Relaxed structures: amorphous Al0.8Nd0.2O0.91N0.39 on GaN

The learned potential PET-MAD made the insulator by melting and quenching. DFT then relaxed each cell, the stacks only partly.

A periodic stack with two interfaces, and hydrogen caps where the channel is cut (Al45Ga120H18N144Nd11O57), relaxed in r2SCAN:
395
Lattice="9.5674 5.5237 0 -9.5674 5.5237 0 0 0 46.7776" pbc="T T T"
Ga -4.728 2.747 0.055
Ga -1.553 2.769 0.061
Ga 1.594 2.8 0.126
Ga 4.77 2.806 0.103
Ga 6.483 5.478 0.122
N 0.013 1.819 0.632
N -7.93 4.607 0.592
N -4.791 4.619 0.553
N -1.602 4.629 0.627
N 1.64 4.667 0.626
N 0.047 7.377 0.608
N 3.212 7.4 0.614
N -3.128 1.828 0.681
N 3.161 1.863 0.724
N 4.822 4.672 0.694
N -3.195 7.334 0.679
N -1.519 10.088 0.682
Ga -3.18 1.839 2.623
Ga -0.002 1.829 2.598
Ga -7.967 4.602 2.556
Ga -4.784 4.617 2.553
Ga -1.602 4.617 2.578
Ga 1.601 4.621 2.592
Ga 4.784 4.614 2.623
Ga -6.381 7.361 2.632
Ga -3.186 7.354 2.597
Ga 0.008 7.37 2.567
Ga 3.185 7.373 2.579
Ga -1.578 10.117 2.607
N 0 0 3.237
N -4.784 2.762 3.237
N -1.595 2.762 3.237
N 1.595 2.762 3.237
N 4.784 2.762 3.237
N -6.378 5.524 3.237
N -3.189 5.524 3.237
N 0 5.524 3.237
N 3.189 5.524 3.237
N 6.378 5.524 3.237
N -1.595 8.286 3.237
N 1.595 8.286 3.237
Ga 0 0 5.194
Ga -4.784 2.762 5.194
Ga -1.595 2.762 5.194
Ga 1.595 2.762 5.194
Ga 4.784 2.762 5.194
Ga -6.378 5.524 5.194
Ga -3.189 5.524 5.194
Ga 0 5.524 5.194
Ga 3.189 5.524 5.194
Ga 6.378 5.524 5.194
Ga -1.595 8.286 5.194
Ga 1.595 8.286 5.194
N -3.189 1.841 5.834
N 0 1.841 5.834
N 3.189 1.841 5.834
N -7.973 4.603 5.834
N -4.784 4.603 5.834
N -1.595 4.603 5.834
N 1.595 4.603 5.834
N 4.784 4.603 5.834
N 7.973 4.603 5.834
N -3.189 7.365 5.834
N 0 7.365 5.834
N 3.189 7.365 5.834
Ga -3.189 1.841 7.792
Ga 0 1.841 7.792
Ga 3.189 1.841 7.792
Ga -7.973 4.603 7.792
Ga -4.784 4.603 7.792
Ga -1.595 4.603 7.792
Ga 1.595 4.603 7.792
Ga 4.784 4.603 7.792
Ga 7.973 4.603 7.792
Ga -3.189 7.365 7.792
Ga 0 7.365 7.792
Ga 3.189 7.365 7.792
N 0 0 8.432
N -4.784 2.762 8.432
N -1.595 2.762 8.432
N 1.595 2.762 8.432
N 4.784 2.762 8.432
N -6.378 5.524 8.432
N -3.189 5.524 8.432
N 0 5.524 8.432
N 3.189 5.524 8.432
N 6.378 5.524 8.432
N -1.595 8.286 8.432
N 1.595 8.286 8.432
Ga 0 0 10.389
Ga -4.784 2.762 10.389
Ga -1.595 2.762 10.389
Ga 1.595 2.762 10.389
Ga 4.784 2.762 10.389
Ga -6.378 5.524 10.389
Ga -3.189 5.524 10.389
Ga 0 5.524 10.389
Ga 3.189 5.524 10.389
Ga 6.378 5.524 10.389
Ga -1.595 8.286 10.389
Ga 1.595 8.286 10.389
N -3.189 1.841 11.029
N 0 1.841 11.029
N 3.189 1.841 11.029
N -7.973 4.603 11.029
N -4.784 4.603 11.029
N -1.595 4.603 11.029
N 1.595 4.603 11.029
N 4.784 4.603 11.029
N 7.973 4.603 11.029
N -3.189 7.365 11.029
N 0 7.365 11.029
N 3.189 7.365 11.029
H -3.189 1.841 12.049
H 0 1.841 12.049
H 3.189 1.841 12.049
H -7.973 4.603 12.049
H -1.595 4.603 12.049
H 4.784 4.603 12.049
H -3.189 7.365 12.049
H 0 7.365 12.049
H 3.189 7.365 12.049
H -3.189 1.841 16.009
H 0 1.841 16.009
H 3.189 1.841 16.009
H -7.973 4.603 16.009
H -1.595 4.603 16.009
H 4.784 4.603 16.009
H -3.189 7.365 16.009
H 0 7.365 16.009
H 3.189 7.365 16.009
N -3.189 1.841 17.029
N 0 1.841 17.029
N 3.189 1.841 17.029
N -7.973 4.603 17.029
N -4.784 4.603 17.029
N -1.595 4.603 17.029
N 1.595 4.603 17.029
N 4.784 4.603 17.029
N 7.973 4.603 17.029
N -3.189 7.365 17.029
N 0 7.365 17.029
N 3.189 7.365 17.029
Ga 0 0 17.669
Ga -4.784 2.762 17.669
Ga -1.595 2.762 17.669
Ga 1.595 2.762 17.669
Ga 4.784 2.762 17.669
Ga -6.378 5.524 17.669
Ga -3.189 5.524 17.669
Ga 0 5.524 17.669
Ga 3.189 5.524 17.669
Ga 6.378 5.524 17.669
Ga -1.595 8.286 17.669
Ga 1.595 8.286 17.669
N 0 0 19.626
N -4.784 2.762 19.626
N -1.595 2.762 19.626
N 1.595 2.762 19.626
N 4.784 2.762 19.626
N -6.378 5.524 19.626
N -3.189 5.524 19.626
N 0 5.524 19.626
N 3.189 5.524 19.626
N 6.378 5.524 19.626
N -1.595 8.286 19.626
N 1.595 8.286 19.626
Ga -3.189 1.841 20.266
Ga 0 1.841 20.266
Ga 3.189 1.841 20.266
Ga -7.973 4.603 20.266
Ga -4.784 4.603 20.266
Ga -1.595 4.603 20.266
Ga 1.595 4.603 20.266
Ga 4.784 4.603 20.266
Ga 7.973 4.603 20.266
Ga -3.189 7.365 20.266
Ga 0 7.365 20.266
Ga 3.189 7.365 20.266
N -3.189 1.841 22.223
N 0 1.841 22.223
N 3.189 1.841 22.223
N -7.973 4.603 22.223
N -4.784 4.603 22.223
N -1.595 4.603 22.223
N 1.595 4.603 22.223
N 4.784 4.603 22.223
N 7.973 4.603 22.223
N -3.189 7.365 22.223
N 0 7.365 22.223
N 3.189 7.365 22.223
Ga 0 0 22.863
Ga -4.784 2.762 22.863
Ga -1.595 2.762 22.863
Ga 1.595 2.762 22.863
Ga 4.784 2.762 22.863
Ga -6.378 5.524 22.863
Ga -3.189 5.524 22.863
Ga 0 5.524 22.863
Ga 3.189 5.524 22.863
Ga 6.378 5.524 22.863
Ga -1.595 8.286 22.863
Ga 1.595 8.286 22.863
N 0 0 24.82
N -4.784 2.762 24.82
N -1.595 2.762 24.82
N 1.595 2.762 24.82
N 4.784 2.762 24.82
N -6.378 5.524 24.82
N -3.189 5.524 24.82
N 0 5.524 24.82
N 3.189 5.524 24.82
N 6.378 5.524 24.82
N -1.595 8.286 24.82
N 1.595 8.286 24.82
Ga -6.384 7.359 25.438
Ga -3.189 1.843 25.458
Ga -0.009 1.837 25.452
Ga -7.971 4.601 25.475
Ga -4.789 4.603 25.473
Ga -1.603 4.599 25.459
Ga 1.597 4.601 25.451
Ga 4.778 4.61 25.477
Ga -3.189 7.368 25.465
Ga 0.003 7.379 25.488
Ga 3.186 7.365 25.496
Ga -1.591 10.122 25.455
N -0.054 1.825 27.396
N 3.147 1.841 27.364
N -4.808 4.589 27.409
N -1.634 4.584 27.427
N 1.573 4.583 27.38
N 6.381 7.346 27.406
N -3.226 7.374 27.406
N -1.6 10.106 27.377
N 1.592 10.122 27.409
N 4.757 4.622 27.473
N 3.184 7.341 27.462
N 0.003 7.384 27.456
Ga -1.619 2.746 28.033
Ga 1.546 2.729 28.012
Ga 4.708 2.764 27.979
Ga -0.023 5.528 27.985
Ga 6.402 5.5 28.023
Ga -0.017 11.018 28.046
Ga -6.393 5.543 28.077
Ga -3.225 5.526 28.054
Ga 3.125 5.503 28.103
Ga -1.608 8.289 28.118
Ga 1.612 8.296 28.136
Ga 4.794 8.267 28.092
O 0.004 5.297 29.793
N 1.469 2.66 29.915
O 6.676 5.663 29.879
O -4.988 8.1 29.898
N -4.504 2.815 29.971
O 2.805 5.403 29.972
N -6.374 5.599 30.002
N -3.333 5.681 29.975
N -1.915 8.419 29.974
O 1.849 8.518 29.973
N -0.013 10.987 29.96
O -1.566 2.558 30.137
Al -3.383 7.485 30.242
Al 1.407 4.443 30.51
Al -4.801 4.637 30.469
Al 0.013 1.694 30.602
Al -7.946 4.67 30.583
Al -1.593 10.085 30.611
Al 3.051 1.912 30.712
Al 6.415 7.239 30.672
Nd -1.598 4.836 31.365
Nd 3.433 7.199 31.364
O 0.589 4.419 32.088
O -4.757 4.417 32.218
N -7.909 4.953 32.345
O 5.917 6.831 32.281
O -1.358 10.185 32.329
O 0 1.709 32.417
N 2.857 2.669 32.364
Al 1.171 2.999 33.021
O 5.623 3.955 33.021
Al 0.071 10.975 32.994
Al -6.427 4.459 33.166
O 3.705 5.618 33.206
O -2.452 5.96 33.233
Al 3.903 3.782 33.308
O 2.984 8.244 33.393
Al -3.951 5.092 33.707
Al 5.562 5.733 33.724
O -5.564 5.603 34.194
Nd -2.049 8.887 34.319
Al 3.242 6.872 34.447
O -0.258 10.407 34.626
O 0.932 3.533 34.666
O -3.242 4.017 34.845
O 4.964 7.059 34.925
O 3.543 3.641 35.049
Nd -0.992 4.971 35.165
O 6.149 4.858 35.373
N 1.856 6.263 35.384
Al 2.109 4.508 35.846
Al -3.498 2.56 35.866
Nd -6.323 7.013 35.867
N -0.807 7.428 35.931
O -1.769 2.332 36.039
Al 0.47 10.408 36.182
Al 1.011 7.567 36.289
O 1.897 9.279 36.253
O 0.961 1.033 36.49
O -5.211 5.232 36.759
Al -0.326 2.247 36.95
Al 5.294 4.429 36.998
O -2.164 5.324 37.137
Al -6.164 3.846 37.341
N 0.537 3.896 37.262
Al -2.013 7.285 37.343
N -3.681 8.161 37.37
N 3.258 4.622 37.505
N -4.42 2.946 37.563
O -0.459 10.054 37.599
Al -3.772 4.787 37.657
O 1.691 7.435 38.009
N 3.044 1.795 38.208
Al 2.092 3.357 38.325
N 6.043 5.575 38.34
Al -0.422 4.999 38.439
Al 7.874 5.448 38.433
O -0.798 1.491 38.55
Al 2.663 5.986 38.561
Al -4.767 7.457 38.715
O -6.61 4.435 38.962
N -1.144 6.842 38.954
Al 5.309 7.224 38.996
Nd -8.196 6.044 39.101
N -3.975 5.766 39.269
Al 0.513 7.358 39.409
O 1.09 5.546 39.489
O -1.491 4.233 39.613
O 1.263 2.882 39.904
Al -2.271 5.8 40.011
N 3.686 6.346 40.039
O 8.104 4.778 40.099
Al -5.308 4.851 40.142
O 4.621 2.859 40.348
O -5.13 3.158 40.487
O 6.43 7.267 40.478
Nd 5.841 4.852 40.668
Nd -0.918 2.434 40.828
Al 2.846 7.817 40.93
N 1.026 8.367 40.854
Al -0.201 9.757 41.185
Nd 2.059 4.376 41.453
O -8.79 5.695 41.46
N -5.447 5.574 41.837
O -2.109 5.85 41.753
Al -5.262 7.404 41.786
Al 5.323 7.88 41.821
O 0.109 3.662 42.554
Al -3.667 5.52 42.631
O 5.468 6.278 42.643
O 3.004 2.616 42.694
O -3.307 3.629 42.651
O -3.771 7.429 42.739
O 3.465 8.084 42.658
O -1.059 9.391 42.67
O 1.602 6.182 42.778
Nd -0.587 6.949 43.135
Nd -7.464 4.776 43.198
Al 2.62 7.052 43.864
Al 0.094 3.738 44.277
Al -1.472 9.897 44.319
Al 3.067 2.271 44.418
Al -3.012 3.693 44.378
Al 5.33 6.308 44.354
Al -3.489 7.502 44.472
N -3.279 5.516 44.646
O 1.753 8.263 44.8
O -1.45 3.03 44.937
O 0.015 5.39 44.913
O -6.669 6.042 44.899
O 3.646 5.984 44.892
N -1.817 8.186 44.907
O -0.032 10.732 44.884
O -4.195 2.503 45.005
O 1.511 2.944 45.023
O 6.694 5.42 44.993
N 4.626 2.839 45.07
Ga -3.196 5.552 46.64
Ga -6.388 5.606 46.718
Ga 1.615 8.311 46.68
Ga 0.044 11.02 46.7
Ga 0.005 5.553 46.75
Ga 3.262 5.561 46.763
Ga -1.597 8.235 46.765

A periodic stack with two interfaces, and hydrogen caps where the channel is cut (Al45Ga120H18N144Nd11O57), relaxed in r2SCAN:
395
Lattice="9.5674 5.5237 0 -9.5674 5.5237 0 0 0 47.3201" pbc="T T T"
Ga 1.548 2.762 0.047
Ga 4.76 2.793 0.024
Ga -0.026 5.544 0.038
Ga 3.142 5.538 0.01
Ga 0.016 0.045 0.105
Ga 1.578 8.284 0.133
Ga 4.756 8.258 0.069
N -3.198 1.852 0.641
N -4.779 4.601 0.602
N -1.641 4.624 0.559
N 4.755 4.618 0.641
N 7.955 4.621 0.573
N -6.399 7.337 0.564
N -3.214 7.401 0.625
N -0.044 1.883 0.692
N -7.939 4.635 0.669
N 1.562 4.608 0.666
N -0.035 7.361 0.699
N 3.183 7.35 0.716
Ga -3.183 1.844 2.583
Ga -0.012 1.854 2.609
Ga -7.959 4.614 2.603
Ga -4.785 4.608 2.571
Ga -1.605 4.602 2.551
Ga 1.591 4.608 2.605
Ga 4.781 4.607 2.59
Ga 7.966 4.601 2.563
Ga -6.382 7.353 2.56
Ga -3.188 7.37 2.576
Ga -0.009 7.363 2.615
Ga 3.191 7.359 2.631
N 0 0 3.237
N -4.784 2.762 3.237
N -1.595 2.762 3.237
N 1.595 2.762 3.237
N 4.784 2.762 3.237
N -6.378 5.524 3.237
N -3.189 5.524 3.237
N 0 5.524 3.237
N 3.189 5.524 3.237
N 6.378 5.524 3.237
N -1.595 8.286 3.237
N 1.595 8.286 3.237
Ga 0 0 5.194
Ga -4.784 2.762 5.194
Ga -1.595 2.762 5.194
Ga 1.595 2.762 5.194
Ga 4.784 2.762 5.194
Ga -6.378 5.524 5.194
Ga -3.189 5.524 5.194
Ga 0 5.524 5.194
Ga 3.189 5.524 5.194
Ga 6.378 5.524 5.194
Ga -1.595 8.286 5.194
Ga 1.595 8.286 5.194
N -3.189 1.841 5.835
N 0 1.841 5.835
N 3.189 1.841 5.835
N -7.973 4.603 5.835
N -4.784 4.603 5.835
N -1.595 4.603 5.835
N 1.595 4.603 5.835
N 4.784 4.603 5.835
N 7.973 4.603 5.835
N -3.189 7.365 5.835
N 0 7.365 5.835
N 3.189 7.365 5.835
Ga -3.189 1.841 7.792
Ga 0 1.841 7.792
Ga 3.189 1.841 7.792
Ga -7.973 4.603 7.792
Ga -4.784 4.603 7.792
Ga -1.595 4.603 7.792
Ga 1.595 4.603 7.792
Ga 4.784 4.603 7.792
Ga 7.973 4.603 7.792
Ga -3.189 7.365 7.792
Ga 0 7.365 7.792
Ga 3.189 7.365 7.792
N 0 0 8.432
N -4.784 2.762 8.432
N -1.595 2.762 8.432
N 1.595 2.762 8.432
N 4.784 2.762 8.432
N -6.378 5.524 8.432
N -3.189 5.524 8.432
N 0 5.524 8.432
N 3.189 5.524 8.432
N 6.378 5.524 8.432
N -1.595 8.286 8.432
N 1.595 8.286 8.432
Ga 0 0 10.389
Ga -4.784 2.762 10.389
Ga -1.595 2.762 10.389
Ga 1.595 2.762 10.389
Ga 4.784 2.762 10.389
Ga -6.378 5.524 10.389
Ga -3.189 5.524 10.389
Ga 0 5.524 10.389
Ga 3.189 5.524 10.389
Ga 6.378 5.524 10.389
Ga -1.595 8.286 10.389
Ga 1.595 8.286 10.389
N -3.189 1.841 11.029
N 0 1.841 11.029
N 3.189 1.841 11.029
N -7.973 4.603 11.029
N -4.784 4.603 11.029
N -1.595 4.603 11.029
N 1.595 4.603 11.029
N 4.784 4.603 11.029
N 7.973 4.603 11.029
N -3.189 7.365 11.029
N 0 7.365 11.029
N 3.189 7.365 11.029
H -3.189 1.841 12.049
H 0 1.841 12.049
H 3.189 1.841 12.049
H -7.973 4.603 12.049
H -1.595 4.603 12.049
H 4.784 4.603 12.049
H -3.189 7.365 12.049
H 0 7.365 12.049
H 3.189 7.365 12.049
H -3.189 1.841 16.009
H 0 1.841 16.009
H 3.189 1.841 16.009
H -7.973 4.603 16.009
H -1.595 4.603 16.009
H 4.784 4.603 16.009
H -3.189 7.365 16.009
H 0 7.365 16.009
H 3.189 7.365 16.009
N -3.189 1.841 17.029
N 0 1.841 17.029
N 3.189 1.841 17.029
N -7.973 4.603 17.029
N -4.784 4.603 17.029
N -1.595 4.603 17.029
N 1.595 4.603 17.029
N 4.784 4.603 17.029
N 7.973 4.603 17.029
N -3.189 7.365 17.029
N 0 7.365 17.029
N 3.189 7.365 17.029
Ga 0 0 17.669
Ga -4.784 2.762 17.669
Ga -1.595 2.762 17.669
Ga 1.595 2.762 17.669
Ga 4.784 2.762 17.669
Ga -6.378 5.524 17.669
Ga -3.189 5.524 17.669
Ga 0 5.524 17.669
Ga 3.189 5.524 17.669
Ga 6.378 5.524 17.669
Ga -1.595 8.286 17.669
Ga 1.595 8.286 17.669
N 0 0 19.626
N -4.784 2.762 19.626
N -1.595 2.762 19.626
N 1.595 2.762 19.626
N 4.784 2.762 19.626
N -6.378 5.524 19.626
N -3.189 5.524 19.626
N 0 5.524 19.626
N 3.189 5.524 19.626
N 6.378 5.524 19.626
N -1.595 8.286 19.626
N 1.595 8.286 19.626
Ga -3.189 1.841 20.266
Ga 0 1.841 20.266
Ga 3.189 1.841 20.266
Ga -7.973 4.603 20.266
Ga -4.784 4.603 20.266
Ga -1.595 4.603 20.266
Ga 1.595 4.603 20.266
Ga 4.784 4.603 20.266
Ga 7.973 4.603 20.266
Ga -3.189 7.365 20.266
Ga 0 7.365 20.266
Ga 3.189 7.365 20.266
N -3.189 1.841 22.223
N 0 1.841 22.223
N 3.189 1.841 22.223
N -7.973 4.603 22.223
N -4.784 4.603 22.223
N -1.595 4.603 22.223
N 1.595 4.603 22.223
N 4.784 4.603 22.223
N 7.973 4.603 22.223
N -3.189 7.365 22.223
N 0 7.365 22.223
N 3.189 7.365 22.223
Ga 0 0 22.863
Ga -4.784 2.762 22.863
Ga -1.595 2.762 22.863
Ga 1.595 2.762 22.863
Ga 4.784 2.762 22.863
Ga -6.378 5.524 22.863
Ga -3.189 5.524 22.863
Ga 0 5.524 22.863
Ga 3.189 5.524 22.863
Ga 6.378 5.524 22.863
Ga -1.595 8.286 22.863
Ga 1.595 8.286 22.863
N 0 0 24.82
N -4.784 2.762 24.82
N -1.595 2.762 24.82
N 1.595 2.762 24.82
N 4.784 2.762 24.82
N -6.378 5.524 24.82
N -3.189 5.524 24.82
N 0 5.524 24.82
N 3.189 5.524 24.82
N 6.378 5.524 24.82
N -1.595 8.286 24.82
N 1.595 8.286 24.82
Ga 3.198 7.389 25.424
Ga -1.593 10.123 25.448
Ga 1.596 10.122 25.443
Ga -3.183 1.841 25.484
Ga -0.012 1.841 25.491
Ga -4.774 4.607 25.463
Ga -1.6 4.601 25.492
Ga 1.574 4.584 25.468
Ga 4.812 4.598 25.459
Ga -6.371 7.363 25.483
Ga -3.187 7.369 25.457
Ga -0.002 7.362 25.502
N -3.173 1.844 27.42
N -4.747 4.601 27.4
N -1.598 4.589 27.428
N 4.815 4.627 27.442
N -3.197 7.404 27.376
N 3.252 7.375 27.392
N -1.57 10.111 27.35
N 1.627 10.091 27.357
N -0.013 1.826 27.466
N 1.606 4.533 27.507
N -6.346 7.345 27.453
N 0.021 7.328 27.474
Ga 3.2 5.528 27.758
Ga -4.713 2.778 28.044
Ga -6.343 5.478 28.012
Ga -1.623 8.312 28.031
Ga 0.014 10.992 27.992
Ga 1.609 2.65 28.138
Ga -1.617 2.748 28.138
Ga 4.8 2.784 28.084
Ga -3.177 5.568 28.086
Ga 1.657 8.269 28.078
Ga -0.03 5.441 28.176
Ga 6.459 5.544 28.187
O -6.566 5.13 29.827
O -3.328 5.897 29.845
O 0.275 10.653 29.821
O 1.603 2.091 29.934
O 5.002 2.944 29.918
O -4.77 2.98 29.944
N 7.013 5.627 29.895
O -1.81 3.122 29.954
N 1.775 7.908 29.98
N -1.519 8.287 30
N -0.042 5.581 30.082
Al 0.045 7.369 30.052
Al -7.935 5.902 30.642
Al -3.16 7.454 30.578
Al 3.158 8.997 30.562
Al -1.229 10.072 30.586
Al -3.311 3.201 30.981
Al -0.945 4.314 31.087
Al 1.56 2.65 31.633
Al 4.667 3.634 31.578
Al 6.661 5.895 31.634
O 5.011 5.302 31.931
O 2.987 3.596 32.028
O -2.516 4.451 31.955
Nd 1.753 5.79 32.083
O -6.441 3.822 32.197
O -3.666 8.005 32.198
O -3.408 1.973 32.287
N 0.339 3.811 32.285
N 8.158 5.042 32.335
N -7.992 6.424 32.428
Al -0.113 0.168 33.466
Al -7.029 4.828 33.462
Al 5.038 6.497 33.53
O 3.302 6.58 33.575
Nd -2.475 3.718 34.142
N 0.614 6.612 34.194
O 5.849 5.126 34.38
Nd -2.869 8.483 34.412
N 0.998 10.052 34.388
O -0.614 1.58 34.521
Nd 1.262 3.038 34.497
O -5.824 4.633 34.766
Al 2.313 6.348 35.012
N 5.531 7.658 35.019
Al 0.665 8.372 34.98
O -2.402 6.05 35.239
O -0.557 4.043 35.293
O 2.674 4.661 35.462
Al -0.607 5.84 35.465
Al -5.388 3.145 35.695
Al 6.184 6.096 35.841
O -0.92 8.567 35.769
O -4.605 8.267 35.932
N 2.348 7.866 36.144
Al -0.7 1.647 36.388
O 1.23 1.732 36.561
Al 3.953 4.056 36.554
N 7.729 5.779 36.679
Nd -7.313 4.969 36.803
O 4.947 5.457 36.933
N 0.12 5.963 37.135
O -4.894 4.073 37.158
Al -1.263 9.664 37.233
Nd -3.791 6.449 37.368
Al 1.655 6.868 37.69
N -0.955 2.575 38.047
O -6.032 6.539 38.017
Al 2.151 2.154 38.095
O 3.045 3.65 38.053
N 0.263 10.225 38.144
Al -0.469 4.461 38.24
N -2.205 8.42 38.276
Al -0.944 7.033 38.422
O 3.013 6.152 38.535
Al 4.803 6.061 38.567
N -1.929 5.525 38.794
Al -0.17 0.804 38.874
Al -5.032 3.6 38.872
O 0.662 7.597 38.995
O -6.752 3.906 39.068
N 5.472 7.596 39.269
Al -2.265 2.269 39.398
Al 1.113 9.218 39.427
O 0.83 4.483 39.466
N 1.364 1.448 39.594
Al 2.59 4.705 39.602
O 5.287 4.842 39.713
Al -3.22 8.963 39.741
O -4.402 4.763 40.043
O -1.381 0.862 40.187
O -4.134 7.468 40.183
Al -2.665 5.01 40.364
Nd -6.127 6.358 40.477
O -1.93 3.442 40.729
O 2.825 3.262 40.923
O 2.926 5.797 41.083
O 0.888 9.386 41.122
Nd 0.389 2.906 41.164
O -2.507 8.915 41.461
Nd 4.871 6.883 41.636
Al -3.388 7.422 41.813
O -2.403 5.942 41.88
Al 2.952 4.453 42.194
Nd 8.482 5.141 42.19
Al 1.393 8.466 42.536
O 6.67 6.443 42.995
O -4.667 6.97 42.961
O 0.073 1.563 43.074
O 1.445 4.261 43.112
O 4.409 4.729 43.094
O 0.431 7.128 43.195
N 3.193 8.24 43.188
O 0.659 9.777 43.536
O -3.638 3.481 43.605
Nd -1.916 4.941 43.883
Al -5.253 3.831 44.208
Al -3.088 1.82 44.482
Al -4.882 6.747 44.664
Al 0.031 1.856 44.768
Al 1.494 4.62 44.8
Al 4.649 4.641 44.788
Al 2.972 7.313 44.816
Al 0.087 7.523 44.832
Al -7.977 4.627 44.914
N -6.177 5.327 45.12
N -1.603 2.573 45.313
O 4.654 2.896 45.44
N 3.035 5.509 45.395
O 0.097 5.644 45.433
O -3.457 5.842 45.389
O 1.253 3 45.525
O 5.98 5.675 45.455
O 4.571 8.036 45.51
O -1.421 8.066 45.457
O 0.493 0.33 45.648
N 1.604 8.333 45.594
Ga -1.624 2.761 47.195
Ga -6.344 5.483 47.164
Ga -3.226 5.583 47.249
Ga -1.603 8.283 47.244
Ga 6.344 5.555 47.286
